Relaxed crystal structures

TiTa4C5 (R-3m), relaxed in r2SCAN:
{"group": "R-3m", "cell": {"a": 3.141, "c": 38.375}, "sites": [["Ta", "6c", 0, 0, 0.2002], ["Ta", "6c", 0, 0, 0.3988], ["Ti", "3a", 0, 0, 0], ["C", "3b", 0, 0, 0.5], ["C", "6c", 0, 0, 0.0993], ["C", "6c", 0, 0, 0.3008]]}

TaW4C5 (P63/mmc), relaxed in r2SCAN:
{"group": "P6_3/mmc", "cell": {"a": 2.974, "c": 27.492}, "sites": [["Ta", "2a", 0, 0, 0], ["W", "4f", "2/3", "1/3", 0.0965], ["W", "4f", "2/3", "1/3", 0.1988], ["C", "4f", "1/3", "2/3", 0.0492], ["C", "4f", "1/3", "2/3", 0.1483], ["C", "2c", "1/3", "2/3", 0.25]]}

Ta4VC5 (I4/m), relaxed in revTPSS:
{"group": "I4/m", "cell": {"a": 6.954, "c": 4.407}, "sites": [["V", "2a", 0, 0, 0], ["Ta", "8h", 0.2011, 0.3983, 0], ["C", "2b", 0, 0, 0.5], ["C", "8h", 0.0989, 0.7042, 0]]}

Ta4NbC5 (R-3m), relaxed in r2SCAN:
{"group": "R-3m", "cell": {"a": 3.135, "c": 39.176}, "sites": [["Nb", "3a", 0, 0, 0], ["Ta", "6c", 0, 0, 0.4004], ["Ta", "6c", 0, 0, 0.1329], ["C", "6c", 0, 0, 0.3005], ["C", "6c", 0, 0, 0.232], ["C", "3b", 0, 0, 0.5]]}
